Relaxed structures from a DFT study of Sc at the (11-21)[1-100] symmetric tilt grain boundary in hcp Ru

They can include metastable forms and reference structures, such as a clean host or a free molecule. Learned potentials proposed many of the starting structures, and made any amorphous part.

A periodic cell (Ru159Sc), relaxed in r2SCAN with the first 28 atoms held:
160
Lattice="9.3673 0 0 -4.6836 8.9433 0 0 0 25.8807" pbc="T T T"
Ru 2.342 2.517 0
Ru 7.025 2.517 0
Ru 0 6.989 0
Ru 4.684 6.989 0
Ru 1.033 0.376 0.723
Ru 5.717 0.376 0.723
Ru -1.309 4.848 0.723
Ru 3.375 4.848 0.723
Ru 0.158 2.822 1.337
Ru 4.842 2.822 1.337
Ru -2.184 7.294 1.337
Ru 2.5 7.294 1.337
Ru 3.35 0.806 1.944
Ru 8.034 0.806 1.944
Ru 1.008 5.278 1.944
Ru 5.692 5.278 1.944
Ru 1.333 0.806 23.937
Ru 6.017 0.806 23.937
Ru -1.008 5.278 23.937
Ru 3.675 5.278 23.937
Ru -0.158 2.822 24.543
Ru 4.526 2.822 24.543
Ru -2.5 7.294 24.543
Ru 2.184 7.294 24.543
Ru 3.65 0.376 25.157
Ru 8.334 0.376 25.157
Ru 1.309 4.848 25.157
Ru 5.992 4.848 25.157
Ru 2.497 3.23 2.602
Ru 7.181 3.228 2.599
Ru 0.155 7.701 2.604
Ru 4.839 7.701 2.606
Ru 0.973 1.206 3.243
Ru 5.654 1.204 3.245
Ru -1.369 5.674 3.243
Ru 3.314 5.676 3.245
Ru 0.19 3.66 3.884
Ru 4.873 3.659 3.886
Ru -2.153 8.134 3.879
Ru 2.53 8.13 3.877
Ru 3.311 1.631 4.53
Ru 7.988 1.628 4.535
Ru 0.967 6.099 4.538
Ru 5.652 6.103 4.534
Ru 2.527 4.074 5.182
Ru 7.21 4.08 5.182
Ru 0.185 8.537 5.189
Ru 4.869 8.548 5.184
Ru 0.974 2.046 5.83
Ru 5.655 2.046 5.831
Ru -1.364 6.524 5.819
Ru 3.312 6.509 5.825
Ru 2.524 0.009 6.465
Ru 7.211 0.009 6.465
Ru 0.181 4.476 6.479
Ru 4.867 4.488 6.46
Ru 3.314 2.438 7.109
Ru 8.006 2.439 7.071
Ru 0.975 6.925 7.09
Ru 5.644 6.936 7.102
Ru 4.87 0.408 7.745
Ru -2.165 4.93 7.721
Ru 2.534 4.891 7.748
Ru 0.185 0.421 7.756
Ru 0.998 2.851 8.377
Ru 5.618 2.854 8.38
Ru -1.378 7.313 8.412
Ru 3.322 7.318 8.396
Ru 7.208 0.778 9.045
Ru 0.216 5.347 9.031
Ru 2.537 0.827 9.059
Ru 4.897 5.298 9.056
Sc -1.377 3.288 9.735
Ru 3.334 3.289 9.704
Ru -3.717 7.753 9.676
Ru 0.976 7.766 9.687
Ru 0.188 1.208 10.344
Ru 4.861 1.259 10.326
Ru 2.498 5.738 10.338
Ru -2.199 5.785 10.365
Ru 1.056 3.686 11.031
Ru 5.641 3.663 11.012
Ru -1.323 8.175 11.004
Ru 3.339 8.177 10.996
Ru 2.505 1.659 11.624
Ru 4.843 6.145 11.586
Ru 0.178 6.156 11.556
Ru 7.159 1.639 11.677
Ru 3.382 4.121 12.24
Ru -3.63 8.577 12.237
Ru 1.025 8.559 12.232
Ru -1.175 4.172 12.36
Ru 0.012 1.943 12.933
Ru 4.675 1.951 12.953
Ru -2.404 6.436 12.987
Ru 2.304 6.427 12.976
Ru 1.282 4.074 13.66
Ru 6.009 4.061 13.654
Ru -1.042 8.551 13.671
Ru 3.655 8.554 13.673
Ru 2.18 1.635 14.292
Ru 6.851 1.623 14.309
Ru -0.17 6.086 14.266
Ru 4.529 6.081 14.26
Ru -1.019 3.643 14.916
Ru 3.691 3.644 14.911
Ru -3.361 8.111 14.892
Ru 1.328 8.106 14.897
Ru -0.159 1.224 15.562
Ru 4.525 1.218 15.558
Ru -2.511 5.698 15.562
Ru 2.173 5.692 15.551
Ru 1.371 3.248 16.202
Ru 6.042 3.248 16.198
Ru -0.975 7.72 16.195
Ru 3.707 7.721 16.188
Ru 2.148 0.796 16.837
Ru 6.834 0.798 16.84
Ru -0.192 5.269 16.834
Ru 4.49 5.275 16.838
Ru -0.969 2.831 17.496
Ru 3.712 2.834 17.486
Ru -3.313 7.301 17.488
Ru 1.371 7.302 17.485
Ru -0.188 0.389 18.134
Ru 4.496 0.389 18.135
Ru -2.53 4.862 18.138
Ru 2.154 4.864 18.138
Ru 1.368 2.423 18.779
Ru 6.053 2.424 18.782
Ru -0.973 6.896 18.779
Ru 3.71 6.897 18.78
Ru -0.184 4.458 19.416
Ru 4.499 4.458 19.414
Ru -2.527 8.929 19.417
Ru 2.157 8.928 19.419
Ru -0.973 2.022 20.053
Ru 3.71 2.023 20.052
Ru -3.315 6.495 20.053
Ru 1.368 6.495 20.052
Ru 2.154 4.055 20.696
Ru 6.839 4.055 20.697
Ru -0.188 8.527 20.697
Ru 4.497 8.526 20.698
Ru 1.374 1.614 21.347
Ru 6.056 1.614 21.346
Ru -0.969 6.087 21.346
Ru 3.715 6.086 21.345
Ru -0.19 3.646 21.998
Ru 4.494 3.646 21.997
Ru -2.531 8.118 21.997
Ru 2.152 8.118 21.997
Ru 3.709 1.195 22.635
Ru 8.393 1.196 22.636
Ru 1.368 5.667 22.635
Ru 6.052 5.667 22.635
Ru 2.185 3.224 23.276
Ru 6.868 3.224 23.275
Ru -0.157 7.695 23.276
Ru 4.526 7.694 23.276

A slab (Ru159Sc, net moment 2.9 μB), relaxed in r2SCAN with the first 28 atoms held:
160
Lattice="9.3673 0 0 -4.6836 8.9433 0 0 0 37.85" pbc="T T F"
Ru 1.324 0.808 16.659
Ru 6.008 0.808 16.659
Ru -1.018 5.279 16.659
Ru 3.666 5.279 16.659
Ru -0.171 2.824 17.26
Ru 4.512 2.824 17.26
Ru -2.513 7.295 17.26
Ru 2.17 7.295 17.26
Ru 3.639 0.375 17.881
Ru 8.323 0.375 17.881
Ru 1.298 4.847 17.881
Ru 5.981 4.847 17.881
Ru 2.342 2.521 18.608
Ru 7.025 2.521 18.608
Ru 0 6.993 18.608
Ru 4.683 6.993 18.608
Ru 1.017 0.392 19.326
Ru 5.701 0.392 19.326
Ru -1.324 4.863 19.326
Ru 3.359 4.863 19.326
Ru 0.151 2.844 19.934
Ru 4.834 2.844 19.934
Ru -2.191 7.316 19.934
Ru 2.492 7.316 19.934
Ru 3.34 0.829 20.549
Ru 8.024 0.829 20.549
Ru 0.998 5.301 20.549
Ru 5.682 5.301 20.549
Ru 1.373 4.048 6.498
Ru 6.056 4.047 6.498
Ru -0.969 8.519 6.498
Ru 3.715 8.519 6.498
Ru 2.156 1.637 7.053
Ru 6.84 1.637 7.053
Ru -0.186 6.109 7.053
Ru 4.497 6.109 7.054
Ru -0.954 3.683 7.613
Ru 3.729 3.683 7.613
Ru -3.296 8.154 7.612
Ru 1.388 8.154 7.613
Ru -0.179 1.22 8.224
Ru 4.504 1.22 8.223
Ru -2.521 5.691 8.223
Ru 2.163 5.691 8.224
Ru 1.352 3.259 8.922
Ru 6.036 3.259 8.922
Ru -0.99 7.731 8.922
Ru 3.694 7.731 8.922
Ru 2.14 0.817 9.546
Ru 6.824 0.817 9.546
Ru -0.202 5.289 9.546
Ru 4.482 5.289 9.546
Ru -0.976 2.84 10.2
Ru 3.708 2.84 10.2
Ru -3.318 7.312 10.2
Ru 1.366 7.312 10.2
Ru -0.197 0.406 10.841
Ru 4.486 0.406 10.841
Ru -2.539 4.878 10.841
Ru 2.144 4.878 10.841
Ru 1.363 2.434 11.5
Ru 6.047 2.434 11.5
Ru -0.978 6.905 11.5
Ru 3.705 6.905 11.5
Ru -0.194 4.467 12.13
Ru 4.49 4.467 12.13
Ru -2.536 8.939 12.13
Ru 2.148 8.939 12.13
Ru -0.981 2.031 12.766
Ru 3.703 2.031 12.766
Ru -3.323 6.503 12.767
Ru 1.361 6.503 12.766
Ru 2.146 4.063 13.412
Ru 6.83 4.063 13.412
Ru -0.196 8.534 13.412
Ru 4.487 8.534 13.412
Ru 1.364 1.619 14.065
Ru 6.048 1.619 14.065
Ru -0.978 6.091 14.065
Ru 3.706 6.091 14.066
Ru -0.199 3.651 14.716
Ru 4.484 3.651 14.716
Ru -2.541 8.122 14.716
Ru 2.143 8.122 14.716
Ru 3.701 1.198 15.355
Ru 8.385 1.198 15.355
Ru 1.359 5.67 15.355
Ru 6.043 5.67 15.355
Ru 2.177 3.227 15.995
Ru 6.861 3.226 15.995
Ru -0.164 7.698 15.995
Ru 4.519 7.698 15.995
Ru 2.49 3.248 21.212
Ru 7.174 3.248 21.212
Ru 0.148 7.72 21.212
Ru 4.83 7.718 21.21
Ru 5.646 1.221 21.849
Ru 3.303 5.694 21.849
Ru 0.961 1.222 21.852
Ru -1.381 5.693 21.85
Ru 0.177 3.672 22.488
Ru 4.861 3.671 22.485
Ru -2.165 8.145 22.489
Ru 2.521 8.145 22.489
Ru 3.299 1.641 23.141
Ru 7.982 1.64 23.144
Ru 0.958 6.112 23.141
Ru 5.64 6.114 23.141
Ru 2.518 4.082 23.79
Ru 7.201 4.081 23.788
Ru 0.175 8.552 23.788
Ru 4.859 8.557 23.794
Ru 0.959 2.052 24.434
Ru 5.641 2.053 24.432
Ru -1.384 6.524 24.434
Ru 3.301 6.524 24.438
Ru 2.518 0.021 25.075
Ru 7.196 0.019 25.073
Ru 0.172 4.491 25.075
Ru 4.856 4.492 25.072
Ru 3.299 2.453 25.719
Ru 7.983 2.454 25.716
Ru 0.958 6.929 25.714
Ru 5.645 6.931 25.713
Ru 4.863 0.423 26.347
Ru 0.178 0.425 26.36
Ru -2.163 4.89 26.353
Ru 2.516 4.896 26.353
Ru 0.955 2.874 27.015
Ru 5.636 2.87 27.007
Ru -1.381 7.328 27.012
Ru 3.299 7.343 27.008
Ru 4.858 5.302 27.645
Ru 2.52 0.836 27.665
Ru 7.204 0.828 27.654
Ru 0.177 5.309 27.651
Ru -1.38 3.267 28.3
Ru 3.297 3.287 28.296
Ru 0.957 7.742 28.309
Ru -3.737 7.75 28.299
Ru 0.154 1.244 28.92
Ru 4.827 1.241 28.932
Ru -2.183 5.725 28.915
Ru 2.51 5.728 28.93
Ru 0.967 3.674 29.632
Ru 5.637 3.698 29.612
Ru -1.345 8.13 29.616
Ru 3.329 8.17 29.648
Ru 2.58 1.673 30.213
Ru 7.168 1.683 30.181
Ru 0.209 6.115 30.248
Ru 4.879 6.117 30.228
Ru -1.394 4.124 30.763
Ru 3.289 4.099 30.793
Ru -3.654 8.493 30.78
Ru 0.968 8.554 30.808
Ru 4.874 2.051 31.358
Ru -2.138 6.509 31.367
Ru 2.534 6.515 31.369
Sc 0.031 1.897 31.614

A slab (Ru160Sc, net moment 2.7 μB), relaxed in r2SCAN with the first 28 atoms held:
161
Lattice="9.3673 0 0 -4.6836 8.9433 0 0 0 37.85" pbc="T T F"
Ru 1.324 0.808 16.659
Ru 6.008 0.808 16.659
Ru -1.018 5.279 16.659
Ru 3.666 5.279 16.659
Ru -0.171 2.824 17.26
Ru 4.512 2.824 17.26
Ru -2.513 7.295 17.26
Ru 2.17 7.295 17.26
Ru 3.639 0.375 17.881
Ru 8.323 0.375 17.881
Ru 1.298 4.847 17.881
Ru 5.981 4.847 17.881
Ru 2.342 2.521 18.608
Ru 7.025 2.521 18.608
Ru 0 6.993 18.608
Ru 4.683 6.993 18.608
Ru 1.017 0.392 19.326
Ru 5.701 0.392 19.326
Ru -1.324 4.863 19.326
Ru 3.359 4.863 19.326
Ru 0.151 2.844 19.934
Ru 4.834 2.844 19.934
Ru -2.191 7.316 19.934
Ru 2.492 7.316 19.934
Ru 3.34 0.829 20.549
Ru 8.024 0.829 20.549
Ru 0.998 5.301 20.549
Ru 5.682 5.301 20.549
Ru 1.373 4.047 6.498
Ru 6.056 4.046 6.498
Ru -0.969 8.518 6.498
Ru 3.716 8.52 6.498
Ru 2.156 1.637 7.053
Ru 6.84 1.636 7.053
Ru -0.186 6.108 7.054
Ru 4.497 6.11 7.053
Ru -0.954 3.683 7.613
Ru 3.73 3.682 7.612
Ru -3.296 8.154 7.612
Ru 1.388 8.154 7.612
Ru -0.179 1.22 8.224
Ru 4.504 1.219 8.223
Ru -2.521 5.691 8.223
Ru 2.163 5.691 8.223
Ru 1.352 3.259 8.922
Ru 6.036 3.259 8.922
Ru -0.989 7.731 8.922
Ru 3.694 7.731 8.922
Ru 2.14 0.817 9.546
Ru 6.824 0.817 9.546
Ru -0.201 5.289 9.546
Ru 4.482 5.289 9.546
Ru -0.976 2.84 10.2
Ru 3.708 2.84 10.2
Ru -3.318 7.312 10.2
Ru 1.366 7.312 10.2
Ru -0.197 0.406 10.841
Ru 4.486 0.406 10.84
Ru -2.539 4.878 10.841
Ru 2.144 4.878 10.841
Ru 1.364 2.434 11.5
Ru 6.047 2.434 11.5
Ru -0.978 6.905 11.5
Ru 3.705 6.905 11.5
Ru -0.194 4.467 12.13
Ru 4.49 4.467 12.13
Ru -2.536 8.939 12.13
Ru 2.148 8.939 12.13
Ru -0.981 2.031 12.766
Ru 3.703 2.031 12.766
Ru -3.322 6.503 12.766
Ru 1.361 6.503 12.766
Ru 2.146 4.063 13.412
Ru 6.829 4.062 13.412
Ru -0.196 8.534 13.412
Ru 4.488 8.534 13.412
Ru 1.364 1.619 14.065
Ru 6.048 1.619 14.066
Ru -0.978 6.091 14.065
Ru 3.706 6.091 14.065
Ru -0.199 3.651 14.716
Ru 4.484 3.651 14.716
Ru -2.541 8.122 14.716
Ru 2.142 8.122 14.716
Ru 3.701 1.198 15.355
Ru 8.385 1.198 15.354
Ru 1.359 5.669 15.354
Ru 6.043 5.67 15.354
Ru 2.178 3.226 15.995
Ru 6.861 3.227 15.995
Ru -0.165 7.699 15.995
Ru 4.519 7.698 15.996
Ru 2.489 3.248 21.212
Ru 7.174 3.247 21.212
Ru 0.146 7.718 21.211
Ru 4.831 7.719 21.212
Ru -1.382 5.693 21.85
Ru 0.962 1.22 21.85
Ru 5.644 1.221 21.853
Ru 3.303 5.692 21.851
Ru 0.176 3.67 22.487
Ru 4.86 3.67 22.488
Ru -2.164 8.144 22.488
Ru 2.519 8.144 22.489
Ru 3.299 1.64 23.145
Ru 7.983 1.64 23.143
Ru 0.957 6.112 23.142
Ru 5.641 6.109 23.139
Ru 2.517 4.077 23.789
Ru 7.199 4.078 23.788
Ru 4.858 8.549 23.79
Ru 0.174 8.554 23.793
Ru 0.956 2.05 24.434
Ru 5.642 2.05 24.435
Ru -1.384 6.518 24.43
Ru 3.298 6.521 24.43
Ru 2.512 0.02 25.07
Ru 7.201 0.017 25.075
Ru 0.171 4.486 25.073
Ru 4.856 4.489 25.076
Ru 7.983 2.45 25.721
Ru 3.3 2.453 25.719
Ru 0.955 6.927 25.717
Ru 5.643 6.927 25.711
Ru 0.179 0.42 26.352
Ru 4.865 0.427 26.369
Ru -2.17 4.888 26.352
Ru 2.518 4.888 26.352
Ru 0.952 2.868 27.014
Ru 5.639 2.871 27.02
Ru -1.387 7.333 26.987
Ru 3.295 7.329 27.01
Ru 2.517 0.835 27.649
Ru 4.848 5.316 27.644
Ru 7.205 0.824 27.665
Ru 0.172 5.297 27.656
Ru -1.382 3.269 28.308
Ru 3.305 3.264 28.315
Ru -3.727 7.735 28.302
Ru 0.956 7.746 28.295
Ru 4.847 1.24 28.939
Ru -2.179 5.709 28.904
Ru 2.493 5.73 28.898
Ru 0.178 1.226 28.953
Ru 0.967 3.661 29.62
Ru 5.657 3.693 29.602
Ru -1.39 8.146 29.574
Ru 3.329 8.125 29.598
Ru 2.531 1.639 30.242
Ru 7.266 1.631 30.222
Ru 0.189 6.109 30.228
Ru 4.882 6.119 30.266
Ru -1.396 4.109 30.797
Ru 3.253 4.165 30.775
Ru -3.708 8.555 30.827
Ru 0.857 8.54 30.861
Ru 0.163 2.021 31.39
Ru -2.156 6.505 31.377
Ru 2.512 6.557 31.354
Sc 4.935 2.259 31.705
Ru -1.267 8.852 31.999

A slab (Ru160Sc, net moment 0.5 μB), relaxed in r2SCAN with the first 28 atoms held:
161
Lattice="9.3673 0 0 -4.6836 8.9433 0 0 0 37.85" pbc="T T F"
Ru 1.324 0.808 16.659
Ru 6.008 0.808 16.659
Ru -1.018 5.279 16.659
Ru 3.666 5.279 16.659
Ru -0.171 2.824 17.26
Ru 4.512 2.824 17.26
Ru -2.513 7.295 17.26
Ru 2.17 7.295 17.26
Ru 3.639 0.375 17.881
Ru 8.323 0.375 17.881
Ru 1.298 4.847 17.881
Ru 5.981 4.847 17.881
Ru 2.342 2.521 18.608
Ru 7.025 2.521 18.608
Ru 0 6.993 18.608
Ru 4.683 6.993 18.608
Ru 1.017 0.392 19.326
Ru 5.701 0.392 19.326
Ru -1.324 4.863 19.326
Ru 3.359 4.863 19.326
Ru 0.151 2.844 19.934
Ru 4.834 2.844 19.934
Ru -2.191 7.316 19.934
Ru 2.492 7.316 19.934
Ru 3.34 0.829 20.549
Ru 8.024 0.829 20.549
Ru 0.998 5.301 20.549
Ru 5.682 5.301 20.549
Sc -0.081 1.884 5.61
Ru 6.036 4.034 6.483
Ru 1.388 4.084 6.472
Ru 3.65 8.445 6.474
Ru -0.957 8.548 6.493
Ru 2.167 1.648 7.04
Ru 6.798 1.638 7.029
Ru -0.186 6.097 7.044
Ru 4.5 6.106 7.047
Ru -0.97 3.668 7.592
Ru 3.729 3.677 7.606
Ru 1.363 8.148 7.608
Ru -3.314 8.153 7.594
Ru -0.186 1.195 8.243
Ru -2.522 5.689 8.214
Ru 4.519 1.214 8.264
Ru 2.179 5.72 8.254
Ru 1.351 3.256 8.9
Ru 6.048 3.262 8.92
Ru -0.997 7.728 8.915
Ru 3.703 7.721 8.943
Ru 2.136 0.811 9.543
Ru 6.828 0.816 9.543
Ru -0.197 5.302 9.548
Ru 4.493 5.281 9.552
Ru -0.972 2.841 10.195
Ru 3.702 2.836 10.2
Ru -3.318 7.313 10.193
Ru 1.359 7.308 10.198
Ru 4.483 0.405 10.846
Ru -2.534 4.88 10.837
Ru 2.143 4.874 10.835
Ru -0.196 0.404 10.856
Ru 1.363 2.436 11.493
Ru 6.048 2.435 11.495
Ru -0.978 6.907 11.501
Ru 3.703 6.903 11.498
Ru -0.193 4.467 12.129
Ru 4.49 4.467 12.129
Ru -2.534 8.941 12.129
Ru 2.147 8.939 12.13
Ru -0.983 2.032 12.77
Ru 3.706 2.03 12.769
Ru -3.322 6.501 12.765
Ru 1.362 6.502 12.768
Ru 2.147 4.061 13.412
Ru 6.829 4.062 13.411
Ru -0.195 8.534 13.418
Ru 4.488 8.535 13.411
Ru 1.363 1.62 14.064
Ru 6.048 1.62 14.065
Ru -0.979 6.09 14.064
Ru 3.705 6.09 14.066
Ru 4.486 3.65 14.716
Ru -0.199 3.65 14.714
Ru -2.542 8.123 14.714
Ru 2.144 8.122 14.716
Ru 3.7 1.198 15.355
Ru 8.386 1.198 15.353
Ru 1.359 5.67 15.353
Ru 6.043 5.67 15.353
Ru 2.177 3.227 15.994
Ru 6.862 3.227 15.995
Ru -0.165 7.698 15.995
Ru 4.52 7.698 15.996
Ru 2.49 3.248 21.212
Ru 7.174 3.248 21.212
Ru 0.148 7.72 21.213
Ru 4.832 7.72 21.213
Ru 0.962 1.221 21.85
Ru -1.38 5.693 21.85
Ru 5.645 1.222 21.85
Ru 3.304 5.693 21.85
Ru 0.177 3.672 22.487
Ru 4.861 3.672 22.487
Ru -2.165 8.143 22.487
Ru 2.519 8.144 22.487
Ru 3.298 1.64 23.141
Ru 7.982 1.64 23.141
Ru 0.957 6.112 23.141
Ru 5.64 6.111 23.141
Ru 2.517 4.081 23.789
Ru 7.201 4.081 23.789
Ru 0.176 8.552 23.789
Ru 4.859 8.552 23.789
Ru 0.957 2.053 24.435
Ru 5.641 2.052 24.435
Ru -1.385 6.525 24.435
Ru 3.299 6.524 24.436
Ru 2.515 0.02 25.076
Ru 7.199 0.02 25.076
Ru 0.173 4.492 25.076
Ru 4.857 4.492 25.076
Ru 3.3 2.456 25.716
Ru 7.984 2.455 25.716
Ru 0.959 6.927 25.716
Ru 5.642 6.927 25.716
Ru 0.176 0.423 26.351
Ru 4.86 0.423 26.352
Ru -2.166 4.895 26.351
Ru 2.518 4.895 26.352
Ru 0.955 2.869 27.009
Ru 5.639 2.868 27.009
Ru -1.386 7.341 27.008
Ru 3.297 7.34 27.009
Ru 2.519 0.831 27.649
Ru 0.177 5.302 27.649
Ru 7.204 0.83 27.65
Ru 4.862 5.302 27.651
Ru -1.389 3.279 28.304
Ru 3.294 3.279 28.303
Ru -3.73 7.75 28.304
Ru 0.952 7.751 28.303
Ru 4.846 1.25 28.927
Ru 0.164 1.251 28.927
Ru -2.177 5.723 28.925
Ru 2.505 5.721 28.927
Ru 0.972 3.683 29.625
Ru 5.661 3.68 29.624
Ru -1.368 8.154 29.622
Ru 3.317 8.152 29.628
Ru 2.536 1.672 30.233
Ru 7.231 1.67 30.235
Ru 0.195 6.144 30.236
Ru 4.886 6.142 30.237
Ru -1.376 4.1 30.795
Ru 3.31 4.091 30.792
Ru -3.717 8.568 30.796
Ru 0.967 8.566 30.792
Ru 0.184 2.036 31.352
Ru 4.867 2.04 31.358
Ru -2.156 6.513 31.353
Ru 2.524 6.508 31.358

A slab (Ru159Sc, net moment 3.9 μB), relaxed in r2SCAN with the first 28 atoms held:
160
Lattice="9.3673 0 0 -4.6836 8.9433 0 0 0 37.85" pbc="T T F"
Ru 1.324 0.808 16.659
Ru 6.008 0.808 16.659
Ru -1.018 5.279 16.659
Ru 3.666 5.279 16.659
Ru -0.171 2.824 17.26
Ru 4.512 2.824 17.26
Ru -2.513 7.295 17.26
Ru 2.17 7.295 17.26
Ru 3.639 0.375 17.881
Ru 8.323 0.375 17.881
Ru 1.298 4.847 17.881
Ru 5.981 4.847 17.881
Ru 2.342 2.521 18.608
Ru 7.025 2.521 18.608
Ru 0 6.993 18.608
Ru 4.683 6.993 18.608
Ru 1.017 0.392 19.326
Ru 5.701 0.392 19.326
Ru -1.324 4.863 19.326
Ru 3.359 4.863 19.326
Ru 0.151 2.844 19.934
Ru 4.834 2.844 19.934
Ru -2.191 7.316 19.934
Ru 2.492 7.316 19.934
Ru 3.34 0.829 20.549
Ru 8.024 0.829 20.549
Ru 0.998 5.301 20.549
Ru 5.682 5.301 20.549
Ru 1.372 4.043 6.485
Ru 6.029 4.225 6.453
Ru 3.581 8.367 6.496
Ru -0.951 8.523 6.494
Sc 6.79 1.717 6.657
Ru 2.164 1.621 7.035
Ru -0.191 6.119 7.058
Ru 4.477 6.113 7.071
Ru -0.926 3.72 7.644
Ru 3.759 3.685 7.613
Ru -3.291 8.149 7.615
Ru 1.419 8.113 7.562
Ru -0.189 1.19 8.238
Ru 4.475 1.199 8.247
Ru 2.168 5.672 8.239
Ru -2.507 5.682 8.269
Ru 1.339 3.248 8.915
Ru 6.05 3.262 8.881
Ru -1 7.718 8.934
Ru 3.708 7.731 8.96
Ru 2.136 0.809 9.527
Ru 6.838 0.81 9.541
Ru -0.193 5.303 9.564
Ru 4.49 5.28 9.559
Ru -0.976 2.83 10.176
Ru 3.708 2.843 10.196
Ru -3.321 7.309 10.204
Ru 1.361 7.314 10.212
Ru -0.193 0.419 10.84
Ru 4.481 0.409 10.834
Ru -2.534 4.873 10.846
Ru 2.145 4.872 10.84
Ru 1.368 2.438 11.496
Ru 6.044 2.434 11.485
Ru -0.978 6.902 11.502
Ru 3.706 6.907 11.504
Ru 6.827 0.002 12.119
Ru -0.194 4.462 12.129
Ru 4.491 4.465 12.13
Ru -2.538 8.942 12.136
Ru -0.979 2.031 12.766
Ru 3.705 2.03 12.763
Ru -3.324 6.504 12.773
Ru 1.361 6.503 12.767
Ru 2.147 4.062 13.414
Ru 6.829 4.06 13.412
Ru -0.197 8.535 13.414
Ru 4.49 8.537 13.415
Ru 1.364 1.621 14.067
Ru 6.048 1.62 14.063
Ru -0.978 6.088 14.066
Ru 3.705 6.09 14.067
Ru -0.199 3.65 14.715
Ru 4.486 3.651 14.715
Ru -2.541 8.121 14.716
Ru 2.142 8.124 14.711
Ru 3.701 1.198 15.354
Ru 8.384 1.199 15.351
Ru 1.36 5.671 15.354
Ru 6.042 5.669 15.355
Ru 2.179 3.226 15.996
Ru 6.861 3.225 15.995
Ru -0.165 7.699 15.993
Ru 4.519 7.699 15.994
Ru 2.49 3.248 21.213
Ru 7.173 3.248 21.212
Ru 0.148 7.72 21.213
Ru 4.832 7.719 21.213
Ru 0.962 1.221 21.85
Ru 5.645 1.222 21.85
Ru -1.38 5.693 21.85
Ru 3.304 5.693 21.85
Ru 0.177 3.672 22.487
Ru 4.861 3.672 22.487
Ru -2.165 8.143 22.487
Ru 2.519 8.144 22.487
Ru 3.298 1.64 23.141
Ru 7.982 1.64 23.141
Ru 0.956 6.112 23.141
Ru 5.64 6.111 23.141
Ru 2.517 4.081 23.789
Ru 7.201 4.081 23.789
Ru 0.175 8.552 23.789
Ru 4.859 8.552 23.789
Ru 0.957 2.053 24.435
Ru 5.641 2.053 24.435
Ru -1.385 6.524 24.435
Ru 3.299 6.524 24.435
Ru 2.515 0.02 25.076
Ru 7.198 0.02 25.076
Ru 0.173 4.492 25.076
Ru 4.856 4.492 25.076
Ru 3.3 2.456 25.716
Ru 7.984 2.456 25.716
Ru 0.958 6.927 25.716
Ru 5.642 6.927 25.716
Ru 0.176 0.423 26.351
Ru 4.86 0.423 26.351
Ru -2.166 4.894 26.351
Ru 2.518 4.894 26.351
Ru 0.955 2.869 27.009
Ru 5.639 2.869 27.009
Ru -1.387 7.341 27.009
Ru 3.297 7.341 27.009
Ru 2.52 0.831 27.65
Ru 7.203 0.831 27.649
Ru 0.178 5.302 27.649
Ru 4.861 5.303 27.65
Ru -1.389 3.279 28.304
Ru 3.294 3.279 28.304
Ru -3.731 7.751 28.304
Ru 0.953 7.751 28.304
Ru 0.164 1.25 28.927
Ru 4.847 1.25 28.927
Ru -2.178 5.721 28.927
Ru 2.505 5.721 28.927
Ru 0.974 3.681 29.625
Ru 5.658 3.681 29.625
Ru -1.368 8.153 29.625
Ru 3.316 8.153 29.625
Ru 2.541 1.672 30.236
Ru 7.225 1.672 30.236
Ru 0.199 6.144 30.236
Ru 4.883 6.144 30.236
Ru -1.375 4.098 30.796
Ru 3.309 4.098 30.796
Ru -3.717 8.57 30.796
Ru 0.967 8.57 30.796
Ru 0.185 2.038 31.352
Ru 4.869 2.038 31.352
Ru -2.157 6.51 31.352
Ru 2.527 6.509 31.352
